Relaxed structures from a DFT study of the ligand transfer O* + NbF5 → O-NbF4* + F*, which hands F to a top Hf atom (originally bonded to 6 O) on bare monoclinic HfO2(-111)

They can include metastable forms and reference structures, such as a clean host or a free molecule. Learned potentials proposed many of the starting structures, and made any amorphous part.

A slab (F5Hf36NbO72), relaxed in r2SCAN+rVV10 with the first 36 atoms held:
114
Lattice="11.8704 0 0 -4.9449 11.0328 0 0 0 25" pbc="T T F"
O 7.925 3.174 6
O 2.319 6.852 6
O -3.286 10.529 6
O 10.59 0.415 6.448
O 4.985 4.093 6.448
O -0.62 7.771 6.448
O 4.385 0.5 6.553
O -1.22 4.177 6.553
O 5.045 7.855 6.553
O 8.164 0.628 6.949
Hf 9.442 2.306 6.904
O 2.559 4.306 6.949
Hf 3.837 5.984 6.904
O -3.046 7.983 6.949
Hf -1.768 9.662 6.904
O 1.771 1.988 7.136
O 8.036 5.665 7.136
O 2.431 9.343 7.136
Hf 3.791 2.556 7.16
Hf -1.815 6.234 7.16
Hf 4.451 9.911 7.16
Hf 6.25 0.095 7.445
Hf 0.579 0.316 7.425
Hf 0.645 3.773 7.445
Hf 6.844 3.994 7.425
Hf 6.91 7.45 7.445
Hf 1.239 7.671 7.425
O 5.826 2.099 7.943
O 0.221 5.776 7.943
O 6.486 9.454 7.943
O -0.571 2.208 8.154
O 5.695 5.886 8.154
O 0.089 9.564 8.154
O 8.513 3.061 8.492
O 2.908 6.738 8.492
O -2.697 10.416 8.492
O 3.734 2.893 9.132
O -1.878 6.545 9.125
O 4.393 10.241 9.134
O 6.639 0.176 9.502
O 1.028 3.846 9.505
O 7.289 7.538 9.491
O 0.23 0.271 9.732
O 6.492 3.937 9.731
O 0.889 7.618 9.729
Hf 5.483 2.027 10.034
Hf -0.106 5.7 10.042
Hf 6.138 9.378 10.034
O 4.224 0.428 10.209
O 4.869 7.788 10.216
Hf -0.299 2.24 10.31
O -1.377 4.101 10.267
Hf 5.985 5.92 10.268
Hf 0.38 9.59 10.275
O 9.627 1.667 10.549
Hf 8.535 3.528 10.494
Hf 2.923 7.196 10.519
O -1.575 9.036 10.536
Hf -2.667 10.874 10.464
O 4.05 5.35 10.568
Hf 8.371 0.068 10.749
Hf 2.771 3.787 10.748
Hf -2.842 7.44 10.724
O 1.785 1.832 11.04
O 8.03 5.506 11.038
O 2.428 9.178 11.056
O 7.224 1.919 11.288
O 1.622 5.592 11.28
O -3.991 9.285 11.268
O 4.519 2.891 11.641
O -1.084 6.641 11.593
O 5.196 10.268 11.648
O 6.012 6.422 12.264
O 0.387 10.018 12.295
O -0.285 2.535 12.363
O 8.855 3.55 12.634
O -2.395 10.921 12.585
O 3.171 7.211 12.662
O 2.417 3.652 12.833
O -3.183 7.373 12.803
O 3.082 11.012 12.835
Hf 1.509 1.684 13.186
Hf 7.611 1.972 13.342
Hf 7.645 5.476 13.333
Hf -3.606 9.355 13.332
Hf 2.069 9.091 13.357
O -0.034 5.06 13.513
Hf 1.981 5.63 13.451
Hf 4.485 3.215 13.613
O 6.506 3.773 13.602
Hf -1.156 6.887 13.567
Hf 5.136 10.574 13.623
O 0.26 0.128 13.743
O 0.857 7.413 13.718
O 6.357 8.831 13.801
O 5.717 1.452 13.852
Hf -1.309 3.516 13.878
Hf 5.063 7.139 13.858
Hf -0.511 10.793 13.893
O 3.988 5.232 14.122
O 9.491 1.573 14.227
O -1.745 8.971 14.208
O 3.284 1.639 14.282
O -2.379 5.402 14.268
O 3.937 9.031 14.311
O 0.597 2.675 14.823
O 6.593 6.293 14.761
O 1.003 9.936 14.782
F 1.645 5.05 15.481
F -1.177 3.784 15.982
Nb 0.826 3.427 16.524
F 2.608 3.052 16.88
F 0.261 2.006 17.563
F 0.388 4.791 17.715

A slab (F5Hf36NbO72), relaxed in r2SCAN+rVV10 with the first 36 atoms held:
114
Lattice="11.8704 0 0 -4.9449 11.0328 0 0 0 25" pbc="T T F"
O 7.925 3.174 6
O 2.319 6.852 6
O -3.286 10.529 6
O 10.59 0.415 6.448
O 4.985 4.093 6.448
O -0.62 7.771 6.448
O 4.385 0.5 6.553
O -1.22 4.177 6.553
O 5.045 7.855 6.553
O 8.164 0.628 6.949
Hf 9.442 2.306 6.904
O 2.559 4.306 6.949
Hf 3.837 5.984 6.904
O -3.046 7.983 6.949
Hf -1.768 9.662 6.904
O 1.771 1.988 7.136
O 8.036 5.665 7.136
O 2.431 9.343 7.136
Hf 3.791 2.556 7.16
Hf -1.815 6.234 7.16
Hf 4.451 9.911 7.16
Hf 6.25 0.095 7.445
Hf 0.579 0.316 7.425
Hf 0.645 3.773 7.445
Hf 6.844 3.994 7.425
Hf 6.91 7.45 7.445
Hf 1.239 7.671 7.425
O 5.826 2.099 7.943
O 0.221 5.776 7.943
O 6.486 9.454 7.943
O -0.571 2.208 8.154
O 5.695 5.886 8.154
O 0.089 9.564 8.154
O 8.513 3.061 8.492
O 2.908 6.738 8.492
O -2.697 10.416 8.492
O 3.732 2.906 9.128
O -1.87 6.57 9.14
O 4.405 10.25 9.129
O 6.636 0.176 9.489
O 1.026 3.845 9.509
O 7.312 7.542 9.502
O 0.237 0.274 9.735
O 6.489 3.943 9.731
O 0.885 7.625 9.728
Hf 5.475 2.022 10.026
Hf 6.159 9.372 10.033
Hf -0.131 5.717 10.072
O 4.207 0.433 10.173
O -1.39 4.096 10.232
O 4.87 7.796 10.162
Hf -0.292 2.246 10.292
Hf 5.988 5.934 10.262
Hf 0.375 9.597 10.274
Hf 8.527 3.526 10.478
Hf 2.93 7.22 10.486
Hf -2.671 10.888 10.484
O 9.633 1.664 10.552
O 4.055 5.357 10.588
O -1.564 9.039 10.59
Hf 8.374 0.07 10.728
Hf 2.771 3.78 10.74
Hf -2.802 7.423 10.788
O 8.031 5.507 11.048
O 2.42 9.194 11.033
O 1.771 1.845 11.076
O 7.198 1.893 11.266
O 1.635 5.603 11.262
O -3.984 9.292 11.291
O 4.505 2.87 11.641
O 5.193 10.248 11.648
O -1.09 6.542 11.683
O 6.047 6.511 12.238
O -0.276 2.627 12.343
O 0.411 10.137 12.272
O 8.799 3.482 12.567
O 3.262 7.279 12.611
O -2.398 10.958 12.616
O 2.428 3.702 12.844
O 3.091 11.024 12.821
O -3.161 7.411 12.87
Hf 1.477 1.759 13.277
Hf 7.562 1.962 13.314
Hf 7.647 5.484 13.287
Hf 2.104 5.729 13.341
Hf 2.067 9.132 13.319
Hf -3.595 9.39 13.344
O 0.857 7.456 13.423
Hf 4.478 3.24 13.606
O 6.492 3.79 13.552
Hf 5.132 10.581 13.616
O 0.235 0.184 13.731
Hf -1.407 3.423 13.814
Hf -1.128 6.953 13.783
O 6.375 8.879 13.848
O 5.701 1.48 13.903
O 0.147 5.003 13.904
Hf 5.109 7.186 13.855
Hf -0.518 10.827 13.887
O 4.044 5.273 14.045
O -2.35 5.313 14.061
O 9.46 1.595 14.218
O -1.732 9.012 14.242
O 3.269 1.682 14.304
O 3.938 9.052 14.308
O 6.626 6.306 14.739
O 0.989 9.918 14.756
O 0.487 2.78 14.885
F 1.909 5.889 15.454
F -0.566 6.426 15.741
F -1.402 3.844 15.897
Nb 0.55 4.449 15.886
F 2.17 3.721 16.482
F 0.117 4.718 17.667

A slab (F5Hf36NbO72), relaxed in r2SCAN+rVV10 with the first 36 atoms held:
114
Lattice="11.8704 0 0 -4.9449 11.0328 0 0 0 25" pbc="T T F"
O 7.925 3.174 6
O 2.319 6.852 6
O -3.286 10.529 6
O 10.59 0.415 6.448
O 4.985 4.093 6.448
O -0.62 7.771 6.448
O 4.385 0.5 6.553
O -1.22 4.177 6.553
O 5.045 7.855 6.553
O 8.164 0.628 6.949
Hf 9.442 2.306 6.904
O 2.559 4.306 6.949
Hf 3.837 5.984 6.904
O -3.046 7.983 6.949
Hf -1.768 9.662 6.904
O 1.771 1.988 7.136
O 8.036 5.665 7.136
O 2.431 9.343 7.136
Hf 3.791 2.556 7.16
Hf -1.815 6.234 7.16
Hf 4.451 9.911 7.16
Hf 6.25 0.095 7.445
Hf 0.579 0.316 7.425
Hf 0.645 3.773 7.445
Hf 6.844 3.994 7.425
Hf 6.91 7.45 7.445
Hf 1.239 7.671 7.425
O 5.826 2.099 7.943
O 0.221 5.776 7.943
O 6.486 9.454 7.943
O -0.571 2.208 8.154
O 5.695 5.886 8.154
O 0.089 9.564 8.154
O 8.513 3.061 8.492
O 2.908 6.738 8.492
O -2.697 10.416 8.492
O 3.742 2.903 9.127
O -1.867 6.583 9.136
O 4.401 10.275 9.123
O 6.641 0.186 9.499
O 1.034 3.86 9.497
O 7.302 7.537 9.498
O 0.226 0.269 9.732
O 6.493 3.948 9.729
O 0.888 7.623 9.737
Hf 5.488 2.021 10.03
Hf -0.122 5.71 10.032
Hf 6.144 9.385 10.054
O 4.21 0.433 10.18
O -1.393 4.109 10.171
O 4.867 7.781 10.15
Hf -0.295 2.245 10.279
Hf 5.983 5.933 10.266
Hf 0.381 9.609 10.278
Hf 8.535 3.554 10.484
Hf 2.936 7.227 10.5
Hf -2.674 10.861 10.479
O 9.657 1.681 10.617
O 4.044 5.356 10.585
O -1.551 9.025 10.58
Hf 2.778 3.782 10.723
Hf 8.39 0.068 10.753
Hf -2.845 7.449 10.763
O 1.777 1.834 11.023
O 8.025 5.53 11.044
O 2.417 9.201 11.05
O 7.229 1.936 11.276
O 1.612 5.597 11.28
O -3.969 9.272 11.276
O 4.512 2.883 11.636
O 5.099 10.155 11.627
O -1.094 6.542 11.665
O -0.198 2.834 12.296
O 6.018 6.473 12.262
O 0.431 10.136 12.281
O 8.874 3.615 12.59
O 3.226 7.243 12.608
O -2.337 10.951 12.602
O 2.422 3.671 12.816
O 8.061 0.038 12.87
O -3.178 7.406 12.858
O 0.131 0.196 13.113
Hf 1.513 1.701 13.156
Hf 7.6 2.041 13.318
Hf 7.668 5.523 13.334
Hf 2.005 5.67 13.333
Hf 2.092 9.142 13.335
Hf -3.597 9.427 13.398
O 6.494 3.835 13.545
Hf 4.476 3.252 13.602
Hf -1.123 6.925 13.627
O 0.888 7.456 13.596
Hf 5.133 10.617 13.654
Hf -1.272 3.506 13.804
O 6.38 8.885 13.843
O 5.722 1.514 13.898
Hf 5.075 7.202 13.858
Hf -0.497 10.83 13.895
O 0.139 5.091 13.973
O -1.634 8.933 14.148
O 9.464 1.746 14.209
O 3.877 5.282 14.199
O 3.281 1.71 14.262
O -2.326 5.36 14.293
O 3.933 9.021 14.298
O 6.587 6.308 14.76
O 1.022 9.951 14.771
O 0.313 2.273 14.871
F -3.424 10.791 15.217
F 5.865 10.998 15.641
Nb 0.43 1.106 16.41
F 2.023 1.829 17.011
F -0.776 2.128 17.365
F -4.434 10.763 17.678

A slab (F5Hf36NbO72), relaxed in r2SCAN+rVV10 with the first 36 atoms held:
114
Lattice="11.8704 0 0 -4.9449 11.0328 0 0 0 25" pbc="T T F"
O 7.925 3.174 6
O 2.319 6.852 6
O -3.286 10.529 6
O 10.59 0.415 6.448
O 4.985 4.093 6.448
O -0.62 7.771 6.448
O 4.385 0.5 6.553
O -1.22 4.177 6.553
O 5.045 7.855 6.553
O 8.164 0.628 6.949
Hf 9.442 2.306 6.904
O 2.559 4.306 6.949
Hf 3.837 5.984 6.904
O -3.046 7.983 6.949
Hf -1.768 9.662 6.904
O 1.771 1.988 7.136
O 8.036 5.665 7.136
O 2.431 9.343 7.136
Hf 3.791 2.556 7.16
Hf -1.815 6.234 7.16
Hf 4.451 9.911 7.16
Hf 6.25 0.095 7.445
Hf 0.579 0.316 7.425
Hf 0.645 3.773 7.445
Hf 6.844 3.994 7.425
Hf 6.91 7.45 7.445
Hf 1.239 7.671 7.425
O 5.826 2.099 7.943
O 0.221 5.776 7.943
O 6.486 9.454 7.943
O -0.571 2.208 8.154
O 5.695 5.886 8.154
O 0.089 9.564 8.154
O 8.513 3.061 8.492
O 2.908 6.738 8.492
O -2.697 10.416 8.492
O 3.74 2.929 9.116
O -1.868 6.571 9.134
O 4.397 10.263 9.135
O 6.645 0.172 9.494
O 1.026 3.854 9.508
O 7.305 7.551 9.497
O 0.231 0.285 9.73
O 6.48 3.947 9.733
O 0.895 7.632 9.731
Hf 5.492 2.02 10.034
Hf 6.139 9.387 10.028
O 4.211 0.425 10.125
Hf -0.121 5.721 10.066
O -1.379 4.098 10.246
O 4.865 7.796 10.165
Hf -0.313 2.268 10.317
Hf 5.999 5.94 10.277
Hf 0.382 9.605 10.272
Hf -2.659 10.87 10.435
Hf 8.507 3.532 10.484
Hf 2.93 7.223 10.504
O 9.648 1.674 10.569
O 4.069 5.36 10.62
O -1.559 9.036 10.581
Hf 2.779 3.806 10.712
Hf 8.363 0.099 10.767
Hf -2.823 7.425 10.763
O 1.766 1.84 11.019
O 8.04 5.523 11.032
O 2.431 9.199 11.059
O 7.215 1.906 11.27
O 1.632 5.609 11.276
O -3.986 9.309 11.276
O 4.413 2.777 11.61
O -1.094 6.563 11.659
O 5.2 10.263 11.652
O 6.094 6.576 12.24
O 0.433 10.188 12.263
O -0.206 2.655 12.482
O 8.858 3.524 12.528
O -2.347 10.964 12.543
O 3.265 7.27 12.633
O 2.428 3.693 12.832
O 8.029 0.033 12.859
O -3.166 7.432 12.851
Hf 1.599 1.687 13.089
O 6.389 3.852 13.125
Hf 7.66 5.449 13.312
Hf 2.097 9.141 13.314
Hf -3.592 9.412 13.321
Hf 7.602 2.055 13.417
Hf 2.108 5.71 13.396
O 0.844 7.462 13.385
Hf 4.489 3.271 13.553
Hf 5.157 10.597 13.616
Hf -1.155 7.067 13.686
O 0.328 0.227 13.759
Hf 5.129 7.195 13.848
Hf -1.491 3.474 13.894
O 6.419 8.892 13.892
Hf -0.468 10.873 13.884
O 5.723 1.563 13.979
O 0.23 4.908 14.044
O 4.049 5.265 14.049
O 9.639 1.516 14.116
O -2.277 5.41 14.062
O -1.725 9.064 14.2
O 3.253 1.672 14.28
O 3.958 9.058 14.295
O 6.607 6.248 14.745
O 1.001 9.93 14.753
F 8.179 3.38 14.915
F 1.961 6.116 15.462
F -0.645 6.657 15.731
O -0.945 3.641 15.925
F 1.77 3.63 16.075
Nb 0.352 4.875 16.074
F 0.366 5.43 17.851

A slab (F5Hf36NbO72), relaxed in r2SCAN+rVV10 with the first 36 atoms held:
114
Lattice="11.8704 0 0 -4.9449 11.0328 0 0 0 25" pbc="T T F"
O 7.925 3.174 6
O 2.319 6.852 6
O -3.286 10.529 6
O 10.59 0.415 6.448
O 4.985 4.093 6.448
O -0.62 7.771 6.448
O 4.385 0.5 6.553
O -1.22 4.177 6.553
O 5.045 7.855 6.553
O 8.164 0.628 6.949
Hf 9.442 2.306 6.904
O 2.559 4.306 6.949
Hf 3.837 5.984 6.904
O -3.046 7.983 6.949
Hf -1.768 9.662 6.904
O 1.771 1.988 7.136
O 8.036 5.665 7.136
O 2.431 9.343 7.136
Hf 3.791 2.556 7.16
Hf -1.815 6.234 7.16
Hf 4.451 9.911 7.16
Hf 6.25 0.095 7.445
Hf 0.579 0.316 7.425
Hf 0.645 3.773 7.445
Hf 6.844 3.994 7.425
Hf 6.91 7.45 7.445
Hf 1.239 7.671 7.425
O 5.826 2.099 7.943
O 0.221 5.776 7.943
O 6.486 9.454 7.943
O -0.571 2.208 8.154
O 5.695 5.886 8.154
O 0.089 9.564 8.154
O 8.513 3.061 8.492
O 2.908 6.738 8.492
O -2.697 10.416 8.492
O 3.733 2.915 9.115
O -1.863 6.574 9.138
O 4.399 10.261 9.134
O 6.642 0.167 9.493
O 1.026 3.853 9.506
O 7.307 7.552 9.496
O 0.236 0.287 9.734
O 6.48 3.945 9.727
O 0.892 7.629 9.728
Hf 5.493 2.016 10.027
Hf 6.143 9.385 10.026
O 4.211 0.423 10.142
Hf -0.117 5.716 10.057
O -1.38 4.104 10.242
O 4.866 7.793 10.16
Hf -0.305 2.263 10.329
Hf 5.994 5.933 10.274
Hf 0.376 9.601 10.27
Hf 8.509 3.533 10.472
Hf 2.932 7.22 10.497
Hf -2.667 10.892 10.464
O 9.648 1.671 10.57
O 4.065 5.355 10.619
O -1.566 9.041 10.586
Hf 2.771 3.786 10.716
Hf 8.365 0.092 10.762
Hf -2.83 7.437 10.757
O 8.046 5.522 11.021
O 1.75 1.849 11.076
O 2.426 9.192 11.057
O 7.219 1.902 11.258
O 1.626 5.609 11.279
O -3.986 9.311 11.28
O 4.42 2.776 11.593
O 5.196 10.249 11.648
O -1.069 6.584 11.671
O 6.105 6.583 12.229
O 0.422 10.142 12.273
O -0.241 2.666 12.453
O 8.856 3.532 12.519
O 3.258 7.268 12.627
O -2.366 10.972 12.587
O 2.447 3.705 12.828
O -3.16 7.422 12.838
O 8.027 0.018 12.852
O 6.397 3.847 13.089
Hf 1.549 1.74 13.225
Hf 7.657 5.448 13.304
Hf 2.094 9.14 13.329
Hf -3.58 9.406 13.326
Hf 7.588 2.037 13.395
Hf 2.135 5.701 13.382
Hf 4.505 3.262 13.528
O 0.878 7.431 13.528
Hf 5.162 10.576 13.611
Hf -1.149 7.013 13.663
O 0.299 0.202 13.756
Hf 5.138 7.19 13.836
O 5.736 1.545 13.945
Hf -1.529 3.421 13.859
O 6.424 8.877 13.889
Hf -0.482 10.861 13.883
O 0.146 4.973 13.991
O 4.09 5.269 14.005
O 9.63 1.498 14.111
O -2.302 5.413 14.095
O -1.711 9.02 14.21
O 3.313 1.666 14.278
O 3.959 9.044 14.301
O 6.608 6.241 14.741
O 1.008 9.942 14.762
F 8.133 3.349 14.897
F 1.003 2.863 15.037
F 2.052 5.667 15.488
O -1.205 3.705 15.958
Nb 0.243 4.713 15.953
F -0.551 6.492 15.988
F 1.101 4.332 17.564

A slab (F5Hf36NbO72), relaxed in r2SCAN+rVV10 with the first 36 atoms held:
114
Lattice="11.8704 0 0 -4.9449 11.0328 0 0 0 25" pbc="T T F"
O 7.925 3.174 6
O 2.319 6.852 6
O -3.286 10.529 6
O 10.59 0.415 6.448
O 4.985 4.093 6.448
O -0.62 7.771 6.448
O 4.385 0.5 6.553
O -1.22 4.177 6.553
O 5.045 7.855 6.553
O 8.164 0.628 6.949
Hf 9.442 2.306 6.904
O 2.559 4.306 6.949
Hf 3.837 5.984 6.904
O -3.046 7.983 6.949
Hf -1.768 9.662 6.904
O 1.771 1.988 7.136
O 8.036 5.665 7.136
O 2.431 9.343 7.136
Hf 3.791 2.556 7.16
Hf -1.815 6.234 7.16
Hf 4.451 9.911 7.16
Hf 6.25 0.095 7.445
Hf 0.579 0.316 7.425
Hf 0.645 3.773 7.445
Hf 6.844 3.994 7.425
Hf 6.91 7.45 7.445
Hf 1.239 7.671 7.425
O 5.826 2.099 7.943
O 0.221 5.776 7.943
O 6.486 9.454 7.943
O -0.571 2.208 8.154
O 5.695 5.886 8.154
O 0.089 9.564 8.154
O 8.513 3.061 8.492
O 2.908 6.738 8.492
O -2.697 10.416 8.492
O 3.75 2.906 9.113
O -1.871 6.588 9.135
O 4.389 10.261 9.138
O 6.644 0.176 9.501
O 1.03 3.859 9.491
O 7.303 7.539 9.502
O 0.229 0.268 9.734
O 6.486 3.939 9.738
O 0.896 7.633 9.732
Hf 5.508 2.008 10.043
Hf -0.131 5.711 10.025
Hf 6.142 9.39 10.055
O 4.207 0.419 10.175
O -1.389 4.11 10.196
O 4.874 7.79 10.183
Hf -0.31 2.255 10.27
Hf 6.002 5.925 10.281
Hf 0.379 9.607 10.273
Hf 8.515 3.531 10.497
Hf 2.941 7.233 10.497
Hf -2.674 10.837 10.471
O 9.649 1.68 10.557
O 4.057 5.352 10.588
O -1.559 9.021 10.583
Hf 2.789 3.789 10.679
Hf 8.379 0.101 10.784
Hf -2.861 7.441 10.777
O 1.78 1.825 10.997
O 8.05 5.518 11.046
O 2.421 9.207 11.079
O 7.234 1.916 11.294
O 1.616 5.604 11.26
O -3.987 9.281 11.306
O 4.435 2.8 11.606
O -1.083 6.568 11.645
O 5.175 10.266 11.65
O -0.213 2.73 12.318
O 6.05 6.467 12.257
O 0.412 10.145 12.281
O 8.926 3.554 12.576
O 3.234 7.226 12.592
O -2.444 10.935 12.623
O 2.429 3.677 12.784
O 8.038 0.041 12.912
O -3.178 7.374 12.88
Hf 1.567 1.772 13.084
O 6.402 3.852 13.167
Hf 2.011 5.669 13.312
Hf 2.071 9.133 13.333
Hf 7.671 5.446 13.376
Hf 7.633 2.081 13.47
Hf -3.561 9.351 13.478
Hf 4.492 3.262 13.553
Hf -1.103 6.905 13.602
O 0.909 7.446 13.63
O 6.356 8.83 13.721
Hf 5.06 10.531 13.668
O 0.23 0.261 13.77
Hf -1.314 3.494 13.836
Hf 5.084 7.162 13.832
O 5.717 1.558 13.94
O 0.136 5.066 13.88
Hf -0.484 10.842 13.895
O 9.724 1.55 14.134
O -1.591 8.927 14.124
O 3.877 5.254 14.178
O 3.251 1.684 14.259
O -2.285 5.378 14.264
O 3.89 8.967 14.304
O 6.562 6.238 14.768
O 1.017 9.974 14.774
O 0.444 2.467 14.899
F 8.098 3.299 15.023
F -3.597 10.122 15.521
Nb 0.22 0.862 15.803
F 5.687 10.543 15.766
F 1.62 1.039 16.998
F 10.909 1.623 17.017

A slab (F5Hf36NbO72), relaxed in r2SCAN+rVV10 with the first 36 atoms held:
114
Lattice="11.8704 0 0 -4.9449 11.0328 0 0 0 25" pbc="T T F"
O 7.925 3.174 6
O 2.319 6.852 6
O -3.286 10.529 6
O 10.59 0.415 6.448
O 4.985 4.093 6.448
O -0.62 7.771 6.448
O 4.385 0.5 6.553
O -1.22 4.177 6.553
O 5.045 7.855 6.553
O 8.164 0.628 6.949
Hf 9.442 2.306 6.904
O 2.559 4.306 6.949
Hf 3.837 5.984 6.904
O -3.046 7.983 6.949
Hf -1.768 9.662 6.904
O 1.771 1.988 7.136
O 8.036 5.665 7.136
O 2.431 9.343 7.136
Hf 3.791 2.556 7.16
Hf -1.815 6.234 7.16
Hf 4.451 9.911 7.16
Hf 6.25 0.095 7.445
Hf 0.579 0.316 7.425
Hf 0.645 3.773 7.445
Hf 6.844 3.994 7.425
Hf 6.91 7.45 7.445
Hf 1.239 7.671 7.425
O 5.826 2.099 7.943
O 0.221 5.776 7.943
O 6.486 9.454 7.943
O -0.571 2.208 8.154
O 5.695 5.886 8.154
O 0.089 9.564 8.154
O 8.513 3.061 8.492
O 2.908 6.738 8.492
O -2.697 10.416 8.492
O 3.735 2.897 9.133
O -1.874 6.541 9.128
O 4.394 10.246 9.128
O 6.634 0.18 9.501
O 1.028 3.854 9.506
O 7.296 7.54 9.493
O 0.222 0.268 9.733
O 6.494 3.937 9.738
O 0.884 7.611 9.729
Hf 5.472 2.033 10.045
Hf -0.102 5.694 10.042
Hf 6.138 9.379 10.032
O 4.225 0.421 10.211
O 4.865 7.79 10.191
Hf -0.309 2.249 10.309
O -1.381 4.099 10.272
Hf 5.99 5.923 10.263
Hf 0.379 9.587 10.27
Hf 8.534 3.523 10.508
Hf 2.925 7.2 10.511
O -1.576 9.029 10.533
Hf -2.664 10.866 10.456
O 9.622 1.666 10.552
O 4.056 5.354 10.576
Hf 8.362 0.069 10.739
Hf -2.837 7.434 10.729
Hf 2.788 3.785 10.759
O 1.773 1.832 11.002
O 8.045 5.501 11.038
O 2.416 9.182 11.029
O 7.217 1.92 11.296
O 1.624 5.582 11.294
O -3.985 9.295 11.271
O -1.071 6.623 11.608
O 5.173 10.251 11.639
O 4.508 2.878 11.656
O 6.059 6.482 12.232
O 0.368 9.973 12.307
O -0.293 2.533 12.378
O 3.157 7.254 12.634
O -2.371 10.958 12.591
O 8.83 3.546 12.676
O 2.422 3.63 12.848
O -3.169 7.385 12.801
O 3.026 10.99 12.809
Hf 1.44 1.669 13.1
Hf 7.584 1.955 13.344
Hf 7.66 5.486 13.323
Hf 2.09 9.075 13.33
Hf -3.601 9.361 13.332
Hf 1.987 5.63 13.438
O 6.494 3.78 13.58
O -0.008 5.057 13.628
Hf -1.135 6.887 13.579
Hf 5.12 10.578 13.61
O 0.242 0.126 13.689
Hf 4.515 3.282 13.669
O 0.878 7.402 13.744
Hf 5.084 7.166 13.825
O 6.383 8.844 13.826
O 5.633 1.458 13.867
Hf -0.491 10.741 13.915
Hf -1.344 3.535 13.988
O 4.048 5.303 13.959
O 9.458 1.497 14.147
O -1.741 8.975 14.22
O -2.378 5.436 14.263
O 3.942 9.03 14.302
O 3.097 1.676 14.444
O 6.59 6.292 14.74
O 1.019 9.915 14.783
O 0.684 2.588 14.909
F 1.962 4.766 15.391
F 4.055 3.386 15.867
F 10.251 3.446 15.882
Nb 2.147 2.753 15.992
F 2.162 1.092 16.843
F 1.763 3.489 17.647

A slab (F5Hf36NbO72), relaxed in r2SCAN+rVV10 with the first 36 atoms held:
114
Lattice="11.8704 0 0 -4.9449 11.0328 0 0 0 25" pbc="T T F"
O 7.925 3.174 6
O 2.319 6.852 6
O -3.286 10.529 6
O 10.59 0.415 6.448
O 4.985 4.093 6.448
O -0.62 7.771 6.448
O 4.385 0.5 6.553
O -1.22 4.177 6.553
O 5.045 7.855 6.553
O 8.164 0.628 6.949
Hf 9.442 2.306 6.904
O 2.559 4.306 6.949
Hf 3.837 5.984 6.904
O -3.046 7.983 6.949
Hf -1.768 9.662 6.904
O 1.771 1.988 7.136
O 8.036 5.665 7.136
O 2.431 9.343 7.136
Hf 3.791 2.556 7.16
Hf -1.815 6.234 7.16
Hf 4.451 9.911 7.16
Hf 6.25 0.095 7.445
Hf 0.579 0.316 7.425
Hf 0.645 3.773 7.445
Hf 6.844 3.994 7.425
Hf 6.91 7.45 7.445
Hf 1.239 7.671 7.425
O 5.826 2.099 7.943
O 0.221 5.776 7.943
O 6.486 9.454 7.943
O -0.571 2.208 8.154
O 5.695 5.886 8.154
O 0.089 9.564 8.154
O 8.513 3.061 8.492
O 2.908 6.738 8.492
O -2.697 10.416 8.492
O 3.744 2.885 9.126
O -1.878 6.556 9.133
O 4.389 10.245 9.13
O 6.637 0.181 9.499
O 1.026 3.854 9.502
O 7.296 7.53 9.498
O 0.227 0.273 9.74
O 6.496 3.935 9.736
O 0.884 7.615 9.728
Hf 5.491 2.012 10.034
Hf -0.124 5.708 10.03
Hf 6.147 9.388 10.059
O 4.215 0.424 10.222
O -1.383 4.103 10.25
O 4.88 7.786 10.217
Hf -0.305 2.25 10.32
Hf 5.991 5.918 10.267
Hf 0.381 9.594 10.269
Hf 8.536 3.534 10.503
O 4.039 5.347 10.535
Hf 2.935 7.214 10.496
O -1.566 9.018 10.545
Hf -2.679 10.836 10.472
O 9.631 1.683 10.564
Hf 2.788 3.783 10.704
Hf 8.388 0.066 10.752
Hf -2.855 7.447 10.757
O 1.807 1.82 11
O 8.034 5.514 11.049
O 2.417 9.182 11.038
O 7.229 1.917 11.292
O 1.613 5.586 11.273
O -3.991 9.281 11.282
O 4.528 2.897 11.637
O -1.083 6.584 11.635
O 5.177 10.281 11.638
O 5.969 6.322 12.274
O 0.381 10.043 12.282
O -0.231 2.61 12.371
O 3.207 7.205 12.599
O -2.462 10.905 12.628
O 8.832 3.576 12.66
O 2.425 3.648 12.797
O -3.208 7.383 12.831
O 3.042 10.983 12.84
Hf 1.535 1.738 13.099
Hf 7.609 1.977 13.336
Hf 7.646 5.469 13.337
Hf 1.996 5.639 13.333
Hf 2.052 9.087 13.333
Hf -3.603 9.326 13.468
Hf 4.489 3.212 13.611
O 6.492 3.772 13.649
Hf -1.126 6.904 13.598
O 6.303 8.805 13.642
O 0.893 7.405 13.659
Hf 5.027 10.526 13.677
O 0.218 0.202 13.79
O 5.702 1.451 13.846
O 0.109 5.043 13.867
Hf 5.058 7.144 13.851
Hf -0.505 10.788 13.889
Hf -1.339 3.539 13.99
O 9.489 1.535 14.101
O -1.624 8.895 14.127
O 3.858 5.232 14.207
O -2.354 5.426 14.238
O 3.271 1.658 14.256
O 3.873 8.956 14.316
O 6.584 6.309 14.76
O 1.002 9.93 14.772
O 0.534 2.34 14.959
F -3.688 9.926 15.54
F 5.65 10.618 15.744
Nb 0.362 0.759 15.874
F 10.162 3.432 15.869
F 1.962 0.866 16.806
F -0.58 1.32 17.351
